Relaxed point defects in InGaLi2Mg12S16 (P4/mmm)

Each is one defect in a periodic cell, named by the atoms that it adds and removes. Nearby atoms may have rearranged, and its site needn't be the most stable one. Unless it was free, the lattice is the bulk crystal's, which may come from another functional.

One interstitial S atom (Ga2In2Li4Mg24S33, charge -2), loosely relaxed in r2SCAN:
65
Lattice="-7.3621 -7.3621 0 7.3621 -7.3621 0 0 -7.3621 10.4051" pbc="T T T"
Li -3.647 -11.037 0.036
In -0.018 -7.405 0.012
Mg 3.709 -7.388 0.022
Mg -0.021 -3.67 0.034
S 1.859 -5.55 0.09
Mg 1.953 -12.754 2.27
S 3.745 -11.015 2.394
S -3.587 -7.451 2.416
S -0.054 -14.778 2.488
Mg -1.834 -9.244 2.538
Mg -1.829 -12.901 2.604
S 0.05 -11.065 2.57
Mg -5.49 -9.182 2.608
Mg 1.924 -9.224 2.619
Mg 5.514 -9.23 2.612
S 0.018 -7.392 2.575
S 3.687 -7.357 2.573
Mg -1.864 -5.513 2.616
Mg 1.858 -5.529 2.647
S 0.028 -3.697 2.578
S -3.661 -11.064 2.655
S 2.221 -13.553 4.465
Mg -0.036 -10.759 5.094
S -1.746 -16.491 5.175
Li 0.055 -14.74 5.165
S -5.447 -12.846 5.186
S -2.012 -12.787 5.17
Ga -3.731 -11.126 5.177
Ga 3.671 -11.064 5.176
S -5.39 -9.398 5.188
S -1.929 -9.324 5.179
S 1.781 -9.047 5.186
Mg 3.712 -7.399 5.181
Li 0.087 -7.302 5.179
S -1.661 -5.616 5.178
Mg -0.01 -3.68 5.176
Mg -3.356 -7.432 5.284
S 1.217 -12.544 5.886
Mg -1.845 -16.602 7.742
Mg -5.502 -12.901 7.72
Mg 5.524 -12.833 7.742
S -3.678 -11.056 7.7
Mg 1.882 -9.256 7.745
S 0.025 -18.426 7.776
Mg 1.849 -16.584 7.759
S -3.66 -14.727 7.788
S 3.69 -14.719 7.8
Mg -1.794 -12.882 7.751
Mg -1.852 -9.234 7.825
S -0.004 -7.379 7.784
S -0.02 -14.795 7.88
S -0.058 -10.985 7.931
S 3.729 -11.017 7.961
Mg 1.995 -12.815 8.088
Mg 0.005 -18.408 10.339
Mg -3.639 -14.775 10.324
S -5.516 -12.894 10.273
Li -3.656 -11.045 10.315
S -1.815 -16.622 10.39
S 1.858 -16.575 10.375
S 5.49 -16.568 10.379
S -1.822 -12.907 10.38
S 5.537 -12.893 10.389
S 1.849 -9.208 10.385
In -0.014 -7.403 10.351

One interstitial Mg atom (Ga2In2Li4Mg25S32, charge +2), loosely relaxed in r2SCAN:
65
Lattice="-7.3621 -7.3621 0 7.3621 -7.3621 0 0 -7.3621 10.4051" pbc="T T T"
S -1.874 -9.186 0.037
S 1.849 -9.202 0.017
In -0.002 -7.365 0.03
Mg 3.695 -7.364 0.016
S -1.873 -5.541 0.037
S 1.849 -5.527 0.017
Mg 1.933 -12.604 2.334
Mg -5.427 -9.488 2.336
S -0.065 -14.725 2.549
Mg -1.849 -12.876 2.583
S 0.027 -11.046 2.577
Mg -1.822 -9.239 2.615
Mg 1.852 -9.183 2.61
Mg 5.513 -9.214 2.584
S -0.043 -7.363 2.646
S 3.675 -7.364 2.597
Mg -1.823 -5.489 2.615
Mg 1.852 -5.545 2.61
S 0.026 -3.682 2.577
S -3.625 -11.077 2.723
S 3.736 -11.015 2.723
S -3.826 -7.365 2.707
Mg 1.543 -14.726 4.189
S -5.432 -12.796 5.184
S -1.906 -12.789 5.186
S 5.502 -12.755 5.192
Ga -3.631 -11.083 5.203
Mg -7.34 -11.045 5.208
Mg 0.023 -11.045 5.208
Ga 3.73 -11.007 5.203
S -1.86 -9.336 5.193
S 1.929 -9.294 5.184
S 5.456 -9.302 5.186
Li 0.143 -7.364 5.187
Mg 3.611 -7.365 5.167
S 1.938 -12.735 5.263
S -5.424 -9.355 5.262
Mg -3.264 -7.365 5.38
Li -0.815 -14.727 5.673
Mg -5.504 -12.867 7.739
S -3.666 -11.043 7.67
S 3.697 -11.048 7.67
Mg 1.859 -9.223 7.739
S 0.009 -7.365 7.72
S 0.002 -18.392 7.813
Mg -1.858 -16.607 7.844
Mg 1.86 -16.576 7.841
S -3.653 -14.726 7.753
S 0.021 -14.726 7.821
S 3.715 -14.726 7.821
Mg 1.86 -12.876 7.842
Mg -1.858 -12.846 7.843
Mg 5.546 -12.849 7.81
S 0.002 -11.06 7.815
Mg -1.817 -9.241 7.81
Mg -3.683 -14.726 10.328
S -5.501 -12.89 10.321
Li 3.717 -11.084 10.307
Li -3.647 -11.007 10.306
S 1.861 -9.199 10.322
In 0.009 -7.364 10.292
S -1.823 -20.254 10.395
Mg -0.017 -18.385 10.378
Mg -0.016 -11.067 10.379
S -1.823 -9.198 10.395

One interstitial Ga atom (Ga3In2Li4Mg24S32, charge +3), relaxed in r2SCAN:
65
Lattice="-7.3621 -7.3621 0 7.3621 -7.3621 0 0 -7.3621 10.4051" pbc="T T T"
S -1.805 -12.902 0.019
S -1.895 -9.193 0.045
S 1.844 -9.208 0.044
In -0.017 -7.364 0.05
Mg 3.69 -7.364 0.041
S -1.897 -5.535 0.045
S 1.845 -5.52 0.042
S -1.805 -1.827 0.018
Mg 1.92 -12.558 2.301
Mg -5.439 -9.537 2.291
S -0.033 -14.728 2.603
Mg -1.854 -12.859 2.603
S 0.014 -11.046 2.588
Mg -1.805 -9.258 2.618
Mg 1.851 -9.175 2.616
Mg 5.508 -9.233 2.602
S 3.698 -7.365 2.616
Mg 1.851 -5.556 2.616
Mg -1.803 -5.47 2.617
S 0.016 -3.681 2.588
S -3.839 -7.365 2.682
S -0.053 -7.365 2.653
S -3.626 -11.069 2.753
S 3.737 -11.024 2.758
Ga 1.653 -14.735 4.063
Mg -0.001 -18.401 5.204
S 1.861 -12.874 5.246
S -5.432 -12.751 5.175
S -1.88 -12.831 5.194
S 5.472 -12.752 5.19
Ga -3.56 -11.153 5.205
Mg -0.002 -11.053 5.203
Ga 3.812 -10.925 5.209
S -1.888 -9.335 5.19
S 1.933 -9.341 5.176
S 5.49 -9.252 5.194
Li 0.119 -7.362 5.175
Mg 3.644 -7.362 5.182
S -5.496 -9.231 5.252
Mg -3.289 -7.362 5.453
Li -0.559 -14.715 5.616
S 3.666 -11.078 7.631
S -3.697 -11.012 7.633
S -3.678 -14.726 7.744
Mg -5.518 -12.858 7.722
Mg 1.843 -9.232 7.721
S -0.002 -7.364 7.684
S -0.003 -18.379 7.8
Mg -1.868 -16.589 7.836
Mg -1.87 -12.861 7.835
Mg 5.544 -12.846 7.821
S -0.003 -11.074 7.798
Mg -1.819 -9.244 7.82
Mg 1.838 -16.543 7.885
S -0.008 -14.727 7.877
S 3.705 -14.725 7.866
Mg 1.837 -12.909 7.881
In 0.017 -7.364 10.239
Mg -3.693 -14.727 10.277
S -5.511 -12.892 10.304
Li 3.719 -11.097 10.313
Li -3.647 -10.995 10.311
S 1.851 -9.199 10.299
Mg -0.027 -18.373 10.371
Mg -0.028 -11.081 10.37

One interstitial Ga atom (Ga3In2Li4Mg24S32, charge +1), loosely relaxed in r2SCAN:
65
Lattice="-7.3621 -7.3621 0 7.3621 -7.3621 0 0 -7.3621 10.4051" pbc="T T T"
S -1.822 -9.22 0.024
S 1.803 -1.854 0.027
Li -3.683 -11.025 0.112
Mg 1.729 -13.021 2.445
S 3.676 -11.188 2.418
Mg -1.747 -5.653 2.449
S -0.057 -14.8 2.582
Mg -1.865 -12.915 2.593
S 0.035 -11.103 2.596
Mg -5.538 -9.259 2.606
Mg -1.839 -9.263 2.603
Mg 1.857 -9.271 2.567
Mg 5.487 -9.275 2.569
S -3.689 -7.412 2.572
S 0.039 -7.431 2.58
S 3.671 -7.432 2.587
Mg 1.849 -5.552 2.591
S -0.039 -3.736 2.589
S -3.69 -11.085 2.682
Ga 3.669 -11.987 4.531
S 1.766 -13.072 5.13
S -1.788 -5.715 5.116
S -1.791 -16.454 5.233
Li -0.018 -14.759 5.183
Mg -3.69 -14.586 5.158
S -5.467 -12.814 5.18
S -1.916 -12.813 5.179
Ga -3.692 -11.084 5.177
Mg -0.003 -11.079 5.184
S -5.462 -9.359 5.181
S -1.925 -9.353 5.18
S 1.771 -9.091 5.243
Mg -3.693 -7.577 5.203
Li -0.003 -7.396 5.178
Mg -0.023 -3.721 5.177
Ga 3.671 -10.185 5.827
S -3.692 -11.082 7.676
S -0.049 -18.432 7.767
Mg 1.844 -16.615 7.768
S -3.689 -14.758 7.782
S 0.034 -14.732 7.778
S 3.674 -14.738 7.772
Mg -5.539 -12.906 7.755
Mg -1.845 -12.906 7.754
Mg 1.856 -12.897 7.794
Mg 5.483 -12.894 7.792
S 0.021 -11.072 7.772
Mg -1.865 -9.254 7.768
S -0.058 -7.372 7.78
Mg -1.749 -16.512 7.911
S 3.663 -10.981 7.939
Mg 1.727 -9.151 7.911
Li -3.696 -11.141 10.245
S -1.824 -12.952 10.332
S -5.558 -12.946 10.334
Mg -0.011 -18.446 10.383
S 1.851 -16.627 10.363
Mg -3.69 -14.766 10.38
In 0.05 -14.764 10.381
Mg 3.669 -14.765 10.382
In 7.293 -14.766 10.383
S 1.855 -12.906 10.4
S 5.489 -12.905 10.401
Mg -0.009 -11.084 10.383
S -1.874 -9.26 10.368

One interstitial Ga atom (Ga3In2Li4Mg24S32, charge +2, atomic moments summing to 0.7 μB), loosely relaxed in r2SCAN:
65
Lattice="-7.3621 -7.3621 0 7.3621 -7.3621 0 0 -7.3621 10.4051" pbc="T T T"
S -1.834 -9.219 0.034
S 1.815 -1.854 0.038
Li -3.688 -11.032 0.137
Mg 1.701 -13.014 2.422
Mg -1.722 -5.651 2.421
S 3.671 -11.151 2.47
Mg 1.839 -9.254 2.539
Mg 5.503 -9.253 2.537
S -0.052 -14.794 2.596
Mg -1.867 -12.91 2.589
S 0.026 -11.096 2.59
Mg -5.54 -9.254 2.613
Mg -1.843 -9.255 2.611
S -3.692 -7.367 2.606
S 0.034 -7.43 2.596
S 3.67 -7.43 2.587
Mg 1.846 -5.548 2.59
S -0.046 -3.733 2.588
S -3.693 -11.075 2.705
Ga 3.672 -12.051 4.483
Mg -3.69 -14.562 5.135
S -1.813 -16.521 5.206
Li -0.016 -14.761 5.18
S 1.792 -13.01 5.153
S -5.476 -12.824 5.176
S -1.904 -12.824 5.176
Ga -3.692 -11.084 5.179
Mg -0.029 -11.083 5.181
S -5.476 -9.344 5.182
S -1.909 -9.346 5.184
S 1.791 -9.156 5.206
Mg -3.692 -7.605 5.225
Li -0.005 -7.399 5.18
S -1.81 -5.65 5.153
Mg 0.009 -3.721 5.179
Ga 3.67 -10.119 5.877
Mg -5.538 -12.912 7.748
Mg -1.843 -12.914 7.747
S -3.689 -11.093 7.654
S -0.047 -18.435 7.77
Mg 1.846 -16.62 7.77
S -3.692 -14.801 7.753
S 0.033 -14.735 7.763
S 3.67 -14.738 7.773
Mg 1.84 -12.914 7.821
Mg 5.502 -12.914 7.82
S 0.025 -11.073 7.772
Mg -1.866 -9.257 7.77
S -0.053 -7.374 7.763
Mg -1.721 -16.516 7.938
S 3.672 -11.017 7.89
Mg 1.702 -9.155 7.939
Li -3.695 -11.135 10.221
S -5.548 -12.95 10.326
S -1.835 -12.949 10.322
Mg -0.009 -18.445 10.383
S 1.851 -16.623 10.364
Mg -3.69 -14.765 10.382
In 0.043 -14.765 10.382
Mg 3.672 -14.765 10.383
In 7.297 -14.766 10.382
S 1.851 -12.909 10.403
S 5.492 -12.905 10.4
Mg -0.01 -11.083 10.383
S -1.872 -9.26 10.361

One interstitial In atom (Ga2In3Li4Mg24S32, charge +3), relaxed in r2SCAN:
65
Lattice="-7.3621 -7.3621 0 7.3621 -7.3621 0 0 -7.3621 10.4051" pbc="T T T"
S -1.793 -12.941 0.039
Mg -0.032 -11.093 0.038
S -1.807 -9.243 0.029
Mg -3.679 -7.5 0.036
In 0.036 -7.457 0.043
S -5.553 -5.609 0.031
S -1.805 -5.61 0.036
S 1.798 -5.579 0.039
Mg 0.036 -3.731 0.04
Li 3.683 -3.714 0.029
S 1.811 -1.881 0.029
In -0.031 -0.095 0.043
S 1.883 -9.273 0.057
S 5.482 -9.272 0.059
Mg 3.684 -7.152 0.223
In -3.679 -3.938 0.163
S -3.679 -11.111 2.617
S 0.025 -11.105 2.62
S 3.684 -11.113 2.64
Mg -5.524 -9.264 2.616
Mg -1.831 -9.264 2.616
S -3.677 -7.412 2.61
S -0.019 -3.741 2.621
S -0.003 -14.792 2.657
Mg 1.825 -12.968 2.722
Mg -1.813 -12.928 2.669
Mg 1.846 -9.257 2.725
Mg 5.523 -9.258 2.726
S 0.016 -7.426 2.658
S 3.685 -7.413 2.683
Mg -1.818 -5.606 2.721
Mg 1.819 -5.565 2.669
Ga -3.679 -11.111 4.955
Li -0.022 -14.744 5.22
S -5.41 -12.821 5.243
S -1.949 -12.817 5.244
Mg 0.023 -11.116 5.215
S -5.412 -9.375 5.178
S -1.947 -9.378 5.178
Mg -3.679 -7.424 5.206
Li 0.021 -7.378 5.22
Mg -0.02 -3.754 5.215
S 1.951 -12.845 5.259
S 5.416 -12.849 5.259
S 1.952 -9.376 5.26
S 5.414 -9.374 5.261
Mg 3.683 -7.416 5.271
Ga 3.682 -11.106 5.496
Mg 1.627 -16.625 7.607
Mg -1.627 -9.264 7.609
S -0.013 -18.476 7.847
Mg -1.865 -16.621 7.834
S -0.025 -14.768 7.817
S 3.681 -14.779 7.831
Mg -5.518 -12.929 7.784
Mg -1.843 -12.929 7.785
Mg 1.841 -12.945 7.83
Mg 5.522 -12.944 7.83
S 3.683 -11.112 7.848
Mg 1.866 -9.258 7.834
S 0.019 -7.402 7.818
S -3.681 -14.76 7.864
S -3.679 -11.074 7.944
S 0.016 -11.114 7.85
Li 3.68 -16.546 9.117

One interstitial In atom (Ga2In3Li4Mg24S32, charge +1), loosely relaxed in r2SCAN:
65
Lattice="-7.3621 -7.3621 0 7.3621 -7.3621 0 0 -7.3621 10.4051" pbc="T T T"
S -1.805 -9.224 0.029
In 0.041 -7.365 0.036
S -1.804 -5.506 0.028
S 0.078 -14.724 2.45
Mg -1.808 -12.865 2.507
Mg 1.967 -12.83 2.489
Mg -5.399 -9.26 2.488
Mg 5.558 -9.225 2.508
S 3.738 -7.365 2.529
S -3.602 -11.056 2.642
S 0.068 -11.076 2.572
S 3.763 -11.032 2.642
Mg -1.788 -9.225 2.604
Mg 1.9 -9.238 2.563
S -3.636 -7.365 2.579
S 0.06 -7.364 2.605
Mg -1.789 -5.504 2.605
Mg 1.9 -5.491 2.562
S 0.069 -3.655 2.569
In 0.326 -14.728 5.006
Mg 3.456 -7.362 5.007
S -5.448 -12.821 5.16
S -1.886 -12.795 5.17
S 2.023 -12.761 5.159
S 5.537 -12.823 5.165
Ga -3.596 -11.074 5.152
Mg 0.049 -11.006 5.165
Ga 3.763 -11.02 5.153
S -5.332 -9.331 5.158
S -1.829 -9.265 5.164
S 1.917 -9.268 5.16
S 5.47 -9.298 5.169
Mg -3.521 -7.362 5.167
Li 0.036 -7.362 5.157
Mg 0.051 -3.715 5.165
Li -1.754 -14.728 6.405
S -3.589 -14.726 7.749
Mg -5.449 -12.868 7.737
Mg 5.556 -12.896 7.74
S 3.709 -11.064 7.695
S -3.657 -11.024 7.694
Mg -1.805 -9.196 7.74
Mg 1.913 -9.222 7.738
S 0.071 -7.364 7.711
S 0.052 -18.416 7.771
Mg 1.905 -16.593 7.805
S 3.711 -14.728 7.756
Mg 1.911 -12.857 7.807
S 0.055 -11.039 7.77
S 0.028 -14.723 7.858
Mg -1.832 -16.788 7.97
Mg -1.835 -12.662 7.966
S -1.787 -20.246 10.335
S -5.436 -16.575 10.327
Mg 3.734 -14.727 10.346
S -5.436 -12.879 10.326
S -1.787 -9.206 10.334
In 0.071 -7.364 10.262
Mg 0.07 -18.426 10.387
S 1.896 -16.573 10.378
Mg -3.622 -14.727 10.387
S 1.894 -12.881 10.378
Li 3.727 -11.09 10.375
Li -3.635 -11.002 10.377
Mg 0.069 -11.027 10.385

One interstitial In atom (Ga2In3Li4Mg24S32, charge +2, atomic moments summing to 0.6 μB), loosely relaxed in r2SCAN:
65
Lattice="-7.3621 -7.3621 0 7.3621 -7.3621 0 0 -7.3621 10.4051" pbc="T T T"
S -1.792 -9.213 0.024
In 0.052 -7.365 0.045
S -1.791 -5.515 0.023
S 0.068 -14.726 2.514
Mg -1.808 -12.866 2.506
Mg 1.96 -12.835 2.5
Mg -5.402 -9.256 2.5
Mg 5.554 -9.225 2.506
S 3.735 -7.365 2.524
S 0.065 -11.074 2.569
Mg -1.786 -9.223 2.604
Mg 1.891 -9.234 2.557
S -3.635 -7.365 2.581
S 0.059 -7.363 2.622
Mg -1.787 -5.505 2.604
Mg 1.892 -5.495 2.557
S 0.065 -3.655 2.568
S -3.608 -11.061 2.683
S 3.754 -11.029 2.684
In 0.31 -14.726 5.022
Mg 3.459 -7.364 4.993
S -5.407 -12.788 5.159
S -1.842 -12.844 5.169
S 1.969 -12.819 5.162
S 5.51 -12.794 5.168
Ga -3.586 -11.078 5.15
Mg 0.055 -11.013 5.161
Ga 3.775 -11.012 5.152
S -5.393 -9.271 5.162
S -1.852 -9.296 5.167
S 1.954 -9.303 5.159
S 5.521 -9.247 5.169
Mg -3.532 -7.364 5.164
Li 0.028 -7.362 5.153
Mg 0.055 -3.715 5.161
Li -1.804 -14.726 6.442
S 3.719 -11.062 7.64
S -3.643 -11.028 7.638
Mg -5.455 -12.87 7.744
Mg 5.564 -12.901 7.742
Mg -1.798 -9.19 7.741
Mg 1.907 -9.22 7.744
S 0.069 -7.364 7.687
S 0.057 -18.415 7.766
Mg 1.915 -16.596 7.802
S -3.607 -14.727 7.76
S 0.039 -14.726 7.778
S 3.716 -14.727 7.75
Mg 1.916 -12.856 7.801
S 0.058 -11.038 7.766
Mg -1.821 -16.794 7.969
Mg -1.822 -12.658 7.967
S -1.782 -20.253 10.336
S -5.441 -16.565 10.34
Mg 3.732 -14.726 10.34
S -5.442 -12.888 10.34
S -1.783 -9.199 10.336
In 0.071 -7.364 10.251
Mg 0.072 -18.428 10.385
S 1.89 -16.569 10.371
Mg -3.619 -14.726 10.392
S 1.889 -12.884 10.371
Li 3.727 -11.081 10.383
Li -3.635 -11.011 10.384
Mg 0.072 -11.023 10.385

S in place of one Li atom (Ga2In2Li3Mg24S33, charge +1), loosely relaxed in r2SCAN:
64
Lattice="-7.3621 -7.3621 0 7.3621 -7.3621 0 0 -7.3621 10.4051" pbc="T T T"
S -5.501 -5.509 0.001
Li -3.692 -11.057 0.071
In -0.006 -7.364 0.227
Mg 5.535 -9.195 2.532
S 0.002 -14.732 2.563
Mg -1.85 -12.853 2.593
Mg 1.837 -12.888 2.58
S -3.674 -11.038 2.59
S 0.021 -11.03 2.588
Mg -5.488 -9.218 2.596
Mg -1.863 -9.224 2.65
Mg 1.87 -9.207 2.623
S 3.693 -7.36 2.585
S -3.667 -7.34 2.59
Mg -1.845 -5.496 2.623
Mg 1.875 -5.491 2.644
S 0.003 -3.681 2.583
S 0.01 -7.359 2.709
S 3.714 -11.016 2.766
S -1.656 -16.403 5.236
Mg -3.729 -14.665 5.19
S 1.836 -12.882 5.185
S 5.392 -12.706 5.208
S -2.078 -12.634 5.188
Ga 3.448 -11.275 5.196
Ga -3.665 -11.027 5.182
Mg -0.038 -11.015 5.185
S -5.278 -9.448 5.184
S 2.023 -9.33 5.202
S -1.819 -9.177 5.203
Mg -3.658 -7.402 5.185
S 1.827 -5.538 5.208
Mg 0.063 -3.735 5.192
Li 0.002 -7.358 5.252
S -0.208 -14.931 5.455
S -0.034 -14.751 7.565
S 3.686 -11.038 7.639
S -0.006 -18.378 7.797
Mg 1.907 -16.624 7.778
S -3.656 -14.73 7.79
S 3.665 -14.712 7.78
Mg -5.504 -12.865 7.778
Mg 5.527 -12.878 7.793
Mg -1.9 -12.814 7.779
Mg 1.873 -12.848 7.783
S -3.68 -11.043 7.787
S 0.013 -11.049 7.781
Mg -1.854 -9.211 7.764
Mg 1.848 -9.196 7.792
S 0.004 -7.353 7.785
Mg -1.907 -16.63 7.874
Li -3.677 -11.037 10.322
Mg 0.008 -18.417 10.395
S -1.816 -16.532 10.396
S 1.806 -16.516 10.38
Mg -3.691 -14.717 10.394
Mg 3.697 -14.719 10.382
S -1.802 -12.921 10.376
S 1.804 -12.925 10.352
S 5.518 -12.876 10.381
Mg 0.006 -11.03 10.383
S -1.853 -9.214 10.377
S 1.853 -9.202 10.385
In 0.001 -7.36 10.378

S in place of one Li atom (Ga2In2Li3Mg24S33, charge +3), loosely relaxed in r2SCAN:
64
Lattice="-7.3621 -7.3621 0 7.3621 -7.3621 0 0 -7.3621 10.4051" pbc="T T T"
S 1.842 -12.892 0.016
S -5.519 -9.195 0.015
S -1.827 -9.185 0.011
Mg -3.687 -7.363 0.012
S -1.826 -5.541 0.013
In 0.001 -7.365 0.171
Mg -1.843 -12.864 2.505
Mg 5.52 -9.224 2.505
Mg 1.869 -12.879 2.587
S 0.015 -11.054 2.606
Mg -5.495 -9.208 2.588
Mg -1.836 -9.219 2.632
Mg 1.861 -9.206 2.609
S -3.662 -7.364 2.616
S 3.712 -7.363 2.597
Mg -1.837 -5.506 2.634
Mg 1.861 -5.52 2.61
S 0.015 -3.674 2.608
S -0.013 -14.724 2.68
S 0.013 -7.362 2.703
S -3.649 -11.075 2.793
S 3.713 -11.012 2.792
S -1.671 -16.341 5.205
S -0.347 -14.725 5.247
S -1.671 -13.108 5.205
S 1.844 -12.882 5.193
S -5.386 -12.771 5.2
S 5.429 -12.728 5.203
Ga 3.461 -11.269 5.196
Mg 0.044 -10.995 5.194
Ga -3.901 -10.82 5.198
S -1.937 -9.361 5.204
S 1.977 -9.315 5.199
S -5.513 -9.21 5.195
Mg -3.66 -7.362 5.196
Li -0.018 -7.362 5.213
Mg 3.548 -7.363 5.195
Mg 0.043 -3.728 5.195
S -0.042 -14.724 7.629
S -3.658 -11.072 7.605
S 3.704 -11.012 7.604
S 0.006 -7.362 7.723
S 0.017 -18.389 7.781
Mg 1.874 -16.583 7.801
S -3.655 -14.727 7.79
S 3.683 -14.726 7.777
Mg -5.507 -12.885 7.798
Mg 1.877 -12.866 7.8
Mg 5.527 -12.871 7.769
S 0.015 -11.063 7.782
Mg -1.834 -9.215 7.771
Mg 1.854 -9.203 7.798
Mg -1.868 -16.604 7.889
Mg -1.871 -12.846 7.89
In 0.007 -7.365 10.292
Mg 0.013 -18.408 10.396
Li 3.674 -18.388 10.396
S 1.823 -16.54 10.379
Mg 3.683 -14.725 10.38
S 1.822 -12.91 10.379
S 5.53 -12.889 10.372
Li 3.674 -11.062 10.401
Mg 0.013 -11.039 10.398
S -1.833 -9.198 10.372

S in place of one Li atom (Ga2In2Li3Mg24S33, charge -1), loosely relaxed in r2SCAN:
64
Lattice="-7.3621 -7.3621 0 7.3621 -7.3621 0 0 -7.3621 10.4051" pbc="T T T"
Mg 0.013 -11.043 0.025
S -1.851 -9.204 0.034
S 1.86 -9.2 0.017
Mg -3.686 -7.346 0.028
S -1.846 -5.507 0.018
S 1.841 -5.522 0.005
Mg 0.02 -3.694 0
Li -3.697 -11.054 0.056
S 0.259 -14.411 2.404
Mg 5.388 -9.323 2.445
Mg -1.847 -12.847 2.622
Mg 1.976 -12.74 2.625
S 0.008 -10.98 2.61
Mg -1.842 -9.195 2.642
Mg 1.835 -9.172 2.639
S -3.642 -7.351 2.615
S 0.01 -7.349 2.619
S 3.664 -7.338 2.583
Mg -1.817 -5.525 2.64
Mg 1.859 -5.5 2.631
S 0.015 -3.708 2.584
S -3.674 -11.029 2.657
S 3.692 -11.026 2.727
Mg -5.519 -9.2 2.65
S -0.711 -15.469 4.018
Mg -0.009 -18.361 5.208
Mg -3.642 -14.737 5.212
S -5.489 -12.854 5.205
S 1.944 -12.777 5.214
S 5.462 -12.842 5.221
S -2.017 -12.691 5.203
Ga -3.664 -11.035 5.222
Mg -0.007 -11.033 5.21
S -5.316 -9.394 5.218
S 1.879 -9.265 5.218
S -1.861 -9.222 5.203
Mg -3.672 -7.371 5.213
Li 0.02 -7.344 5.187
Ga 3.61 -11.115 5.307
S 5.261 -9.456 5.52
Mg -1.865 -9.223 7.748
S 0.009 -18.425 7.848
Mg 1.834 -16.579 7.791
S -0.016 -14.736 7.839
S 3.673 -14.739 7.819
Mg -5.492 -12.852 7.768
Mg -1.854 -12.893 7.788
Mg 1.81 -12.91 7.801
Mg 5.492 -12.861 7.785
S 3.617 -11.099 7.816
S -3.669 -11.041 7.769
S -0.017 -11.047 7.82
Mg 1.859 -9.228 7.785
S -0.006 -7.365 7.766
Mg -1.87 -16.591 7.933
S -3.705 -14.714 7.852
Li -3.675 -11.042 10.327
In 0.014 -7.343 10.29
S -5.521 -16.561 10.401
In 0.003 -14.721 10.403
Mg 3.667 -14.699 10.404
S -5.489 -12.851 10.387
S 5.514 -12.875 10.383
S -1.829 -9.184 10.381

S in place of one Li atom (Ga2In2Li3Mg24S33, charge -3), loosely relaxed in r2SCAN:
64
Lattice="-7.3621 -7.3621 0 7.3621 -7.3621 0 0 -7.3621 10.4051" pbc="T T T"
S -1.871 -9.246 0.026
S 1.891 -9.237 0.023
In 0.012 -7.364 0.043
S -1.87 -5.48 0.027
S 1.889 -5.488 0.022
S -0.01 -14.725 2.419
Mg -1.853 -12.876 2.603
Mg 1.836 -12.883 2.619
S 0.001 -11.052 2.594
S 3.677 -11.054 2.595
S -3.684 -11.033 2.595
Mg -5.526 -9.204 2.618
Mg -1.865 -9.226 2.626
Mg 1.867 -9.232 2.628
Mg 5.51 -9.212 2.604
S -3.698 -7.363 2.591
S -0.001 -7.363 2.598
S 3.682 -7.363 2.596
Mg -1.865 -5.499 2.627
Mg 1.867 -5.493 2.628
S 0.001 -3.672 2.594
Mg -3.673 -14.725 5.197
S 0.001 -14.726 5.2
Mg 3.672 -14.725 5.2
S -2.042 -12.676 5.191
S 2.042 -12.675 5.209
Ga -3.68 -11.043 5.199
Mg 0 -11.046 5.198
Ga 3.68 -11.043 5.198
S -5.32 -9.413 5.208
S 5.32 -9.412 5.191
S -1.827 -9.186 5.197
S 1.826 -9.186 5.2
Li 0 -7.363 5.197
S -1.827 -5.539 5.198
S 1.827 -5.54 5.2
Mg 0 -3.68 5.198
S -0.001 -18.398 7.801
Mg -1.836 -16.566 7.781
Mg 1.852 -16.573 7.794
S -3.664 -14.725 7.806
S 3.68 -14.725 7.802
Mg -5.497 -12.862 7.77
Mg -1.837 -12.884 7.781
Mg 1.853 -12.876 7.795
Mg 5.495 -12.857 7.769
S -3.677 -11.054 7.801
S 0 -11.053 7.802
S 3.684 -11.033 7.801
Mg -1.867 -9.232 7.769
Mg 1.865 -9.226 7.769
S 0.001 -7.363 7.796
S 0.01 -14.724 7.979
In -0.014 -7.362 10.35
Li -3.682 -18.37 10.401
Mg 0 -18.405 10.4
Mg -3.68 -14.725 10.4
Mg 3.681 -14.725 10.401
S 5.473 -12.85 10.375
S -5.492 -12.843 10.372
Li -3.681 -11.08 10.401
Mg -0.001 -11.044 10.401
S -1.889 -9.237 10.375
S 1.87 -9.245 10.371

S in place of one Li atom (Ga2In2Li3Mg24S33, charge +2, atomic moments summing to 0.7 μB), loosely relaxed in r2SCAN:
64
Lattice="-7.3621 -7.3621 0 7.3621 -7.3621 0 0 -7.3621 10.4051" pbc="T T T"
S -1.848 -9.222 0.045
S 1.87 -9.217 0.018
Mg -3.674 -7.363 0.012
S -1.85 -5.503 0.045
S 1.872 -5.509 0.017
In 0.015 -7.361 0.095
S 0.006 -14.725 2.45
Mg -1.834 -12.876 2.484
Mg 5.528 -9.212 2.484
Mg 1.856 -12.892 2.568
S 0.014 -11.065 2.616
Mg -5.506 -9.195 2.568
Mg -1.831 -9.218 2.627
Mg 1.863 -9.211 2.605
S -3.667 -7.363 2.616
S 3.716 -7.362 2.605
Mg -1.831 -5.508 2.626
Mg 1.862 -5.515 2.604
S 0.014 -3.66 2.616
S 0.019 -7.364 2.663
S -3.647 -11.075 2.826
S 3.716 -11.014 2.825
S -1.706 -16.347 5.199
S -0.44 -14.725 5.2
S -1.706 -13.103 5.2
S 1.84 -12.883 5.197
S -5.417 -12.789 5.195
S 5.439 -12.753 5.201
Ga 3.445 -11.279 5.198
Mg 0.035 -11.006 5.199
Ga -3.917 -10.807 5.2
S -1.923 -9.335 5.202
S 1.944 -9.298 5.195
S -5.522 -9.204 5.197
Mg -3.675 -7.363 5.199
Li -0.03 -7.362 5.199
Mg 3.532 -7.363 5.199
Mg 0.035 -3.72 5.199
S -3.645 -11.076 7.575
S 3.717 -11.012 7.573
S 0.018 -7.363 7.737
S 0.015 -18.384 7.782
Mg 1.853 -16.557 7.828
S -3.656 -14.725 7.794
S 3.687 -14.724 7.782
Mg -5.501 -12.875 7.794
Mg 1.852 -12.893 7.828
Mg 5.531 -12.872 7.77
S 0.015 -11.066 7.782
Mg -1.831 -9.215 7.771
Mg 1.862 -9.213 7.794
Mg -1.838 -16.573 7.911
S -0.004 -14.725 7.941
Mg -1.837 -12.877 7.911
S 5.514 -12.865 10.347
S -1.849 -9.223 10.347
In 0.014 -7.363 10.3
Mg 0.019 -18.407 10.401
Mg 3.689 -14.725 10.386
S -5.489 -12.866 10.384
Li -3.679 -11.04 10.395
Mg 0.019 -11.044 10.401
Li 3.685 -11.047 10.4
S 1.874 -9.222 10.383
